Relaxed surfaces of Ca2PbBi2O9 (R-3)

Miller indices refer to the conventional cell with roughly a = 5.6 Å, c = 44.1 Å. A slab's termination, or an adsorbate's site, needn't be the most stable one. Unless it was free, the lattice is the bulk crystal's, which may come from another functional.

A (0001) slab (8 Bi, 8 Ca, 36 O and 4 Pb atoms), relaxed in r2SCAN with the first 30 atoms held:
56
Lattice="5.6037 0 0 -2.8018 4.8529 0 0 0 43.8149" pbc="T T F"
Bi 0 3.235 14.404
Bi 2.802 1.618 14.493
O -0.998 1.776 15.585
O 1.763 3.101 15.585
O -0.765 4.829 15.585
Ca 0 0 16.896
O 3.712 0.124 18.297
O 1.054 1.576 18.297
O 3.64 3.152 18.297
Pb 0 3.235 19.109
Bi 2.802 1.618 19.487
O -1.03 1.914 20.612
O 1.66 3.004 20.612
O -0.629 4.788 20.612
Ca 0 0 21.386
Ca 0 3.235 22.428
O 3.944 0.232 23.203
O 1.03 1.322 23.203
O 3.431 3.3 23.203
Bi 2.802 1.618 24.327
Pb 0 0 24.706
O 1.963 0.083 25.518
O 4.55 1.659 25.518
O 1.892 3.111 25.518
Ca 0 3.235 26.918
O 3.841 0.135 28.23
O 0.998 1.459 28.23
O 3.567 3.259 28.23
Bi 2.802 1.618 29.322
Bi 0 0 29.411
O 1.089 1.927 8.252
O -1.678 2.946 8.252
O 0.589 4.833 8.252
Ca 0 0 8.411
Bi 0 3.235 9.446
Pb 2.802 1.618 9.529
O -0.822 1.559 10.473
O 1.862 3.361 10.473
O -1.04 4.785 10.473
Ca 0 0 12.021
O 3.551 0.02 13.304
O 1.043 1.768 13.304
O 3.811 3.065 13.304
O 1.792 0.17 30.511
O 4.56 1.467 30.511
O 2.053 3.216 30.511
Ca 0 3.235 31.794
O 0.822 1.676 33.342
O -1.761 3.303 33.342
O 0.939 4.727 33.342
Pb 2.802 1.618 34.286
Bi 0 0 34.369
Ca 0 3.235 35.404
O 1.678 0.289 35.563
O 4.514 1.309 35.563
O 2.213 3.255 35.563
